Relaxed surfaces of PY3Zn2Al2Si4 (R3m)

Miller indices refer to the conventional cell with roughly a = 4.1 Å, c = 50.3 Å. A slab's termination, or an adsorbate's site, needn't be the most stable one. Unless it was free, the lattice is the bulk crystal's, which may come from another functional.

A (01-18) slab (8 Al, 4 P, 16 Si, 12 Y and 8 Zn atoms), relaxed in r2SCAN with the first 22 atoms held:
48
Lattice="4.0963 0 0 0 19.2644 0 0 0 26.7511" pbc="T T F"
Zn 0 9.378 10.982
Si 0 0.593 11.46
Y 2.048 17.763 11.636
Si 2.048 8.229 11.692
Y 0 6.166 11.886
P 0 15.779 11.876
Si 2.048 4.047 12.05
Y 2.048 13.833 12.136
Si 0 11.685 12.282
Al 0 2.763 12.683
Al 2.048 10.408 12.92
Zn 0 19.247 13.831
Zn 2.048 7.636 14.073
Si 2.048 18.115 14.55
Y 0 16.021 14.727
Si 0 6.487 14.782
Y 2.048 4.424 14.977
P 2.048 14.037 14.966
Si 0 2.305 15.14
Y 0 12.091 15.227
Si 2.048 9.943 15.373
Al 2.048 1.021 15.773
Zn 0 3.469 8.154
Si 2.048 2.271 8.265
Zn 2.048 11.142 8.41
Si 0 9.939 8.537
Y 0 0.217 8.661
Si 0 5.83 8.835
P 2.048 17.507 8.79
Y 2.048 7.939 8.865
Si 2.048 13.491 9.069
Y 0 15.61 9.123
Al 2.048 4.572 9.571
Al 0 12.251 9.822
Zn 2.048 1.763 10.708
Al 0 8.646 16.063
Zn 2.048 17.311 16.878
Zn 0 5.731 17.12
Y 2.048 14.196 17.728
Si 0 16.263 17.843
Y 0 2.63 17.959
Si 2.048 4.682 18.077
P 0 12.307 18.065
Y 2.048 10.39 18.153
Si 2.048 0.622 18.303
Al 0 18.575 18.371
Al 2.048 7.009 18.625
Si 0 8.322 18.597

A (0001) slab (2 Al, 1 P, 4 Si, 3 Y and 2 Zn atoms), relaxed in r2SCAN with the first 4 atoms held:
12
Lattice="4.0963 0 0 -2.0482 3.5475 0 0 0 30.2326" pbc="T T F"
Y 2.048 1.183 13.426
Si 0 2.365 15.164
Zn 0 0 15.797
Al 0 2.365 17.655
Al 0 0 7.871
Si 2.048 1.183 8.272
Y 0 2.365 10.304
P 0 0 11.813
Si 0 0 18.441
Y 2.048 1.183 20.258
Si 0 2.365 21.972
Zn 0 0 22.287

A (0 1 -1 11) slab (8 Al, 4 P, 16 Si, 12 Y and 8 Zn atoms), relaxed in r2SCAN with the first 20 atoms held:
48
Lattice="4.0963 0 0 2.0482 21.2326 0 0 0 25.7849" pbc="T T F"
Y 4.096 14.922 10.793
P 2.048 16.885 10.819
Y 4.096 18.882 10.871
Si 2.048 20.98 11.001
Al 4.096 11.419 11.071
Zn 4.096 8.509 11.807
Si 2.048 3.08 12.087
Y 4.096 5.199 12.234
Si 2.048 7.269 12.342
Al 4.096 1.717 12.527
Zn 2.048 20.032 13.258
Si 4.096 10.602 13.429
Y 2.048 12.749 13.597
P 4.096 14.712 13.623
Y 2.048 16.709 13.675
Si 4.096 18.807 13.805
Al 2.048 9.246 13.875
Zn 2.048 6.336 14.611
Si 4.096 0.906 14.891
Y 2.048 3.026 15.038
Si 4.096 14.969 7.717
P 4.096 19.043 8.012
Si 2.048 1.876 8.081
Zn 4.096 3.07 8.141
Y 2.048 17.109 8.058
Y 2.048 21.005 8.176
Al 2.048 13.88 8.371
Si 4.096 5.306 9.179
Si 4.096 9.409 9.441
Zn 2.048 10.6 9.382
Y 2.048 7.361 9.497
Al 2.048 3.946 9.713
Zn 2.048 1.003 10.419
Si 2.048 12.766 10.581
Si 4.096 5.126 15.253
Al 4.096 20.772 15.369
Zn 4.096 17.717 16.012
Y 4.096 10.67 16.253
Al 4.096 7.253 16.361
Si 2.048 8.551 16.353
P 2.048 12.56 16.433
Y 4.096 14.496 16.378
Si 2.048 16.51 16.789
Zn 4.096 3.872 17.332
Al 2.048 18.711 17.695
Y 4.096 0.883 17.777
Si 4.096 20.011 17.797
Si 2.048 2.864 17.987

A (0 1 -1 14) slab (10 Al, 5 P, 20 Si, 15 Y and 10 Zn atoms), relaxed in r2SCAN with the first 24 atoms held:
60
Lattice="4.0963 0 0 0 23.5732 0 0 0 28.9779" pbc="T T F"
Si 0 9.549 12.403
Al 2.048 8.15 12.684
Si 0 23.322 12.701
Y 2.048 11.661 12.825
Al 2.048 21.916 12.976
Y 2.048 1.836 13.099
Zn 2.048 5.173 13.069
P 0 13.607 13.084
Y 2.048 15.584 13.373
Zn 2.048 18.932 13.354
Si 0 3.878 13.452
Si 0 17.651 13.751
Si 2.048 7.058 14.928
Al 0 5.659 15.209
Si 2.048 20.83 15.226
Y 0 9.169 15.35
Al 0 19.425 15.501
Zn 0 2.681 15.594
P 2.048 11.116 15.609
Y 0 22.917 15.624
Y 0 13.092 15.898
Zn 0 16.441 15.879
Si 2.048 1.387 15.978
Si 2.048 15.16 16.277
Si 0 4.809 7.58
Al 2.048 3.633 8.098
Y 2.048 6.857 8.11
Si 0 8.89 8.307
Zn 2.048 10.072 8.51
Si 2.048 12.154 9.778
Si 2.048 2.075 10.002
Al 0 10.747 10.178
Y 0 14.16 10.385
Zn 0 7.713 10.518
Al 0 0.948 10.575
Y 0 4.368 10.596
P 2.048 16.101 10.565
Si 2.048 6.382 10.932
Y 0 18.014 10.95
Si 2.048 20.127 11.116
Zn 0 21.311 11.18
Si 0 4.562 17.423
Al 2.048 17.065 17.739
Al 2.048 3.157 17.766
Si 0 18.368 17.85
Y 2.048 6.736 17.852
Zn 2.048 0.066 18.044
Y 2.048 20.428 18.044
P 0 8.646 18.096
Zn 2.048 13.835 18.311
Y 2.048 10.677 18.419
Si 0 22.366 18.679
Si 0 12.801 18.901
Al 0 0.9 19.822
Si 2.048 2.174 20.112
Y 0 4.325 20.241
P 2.048 6.16 20.644
Zn 0 11.19 20.718
Y 0 8.128 20.854
Si 2.048 10.092 21.322
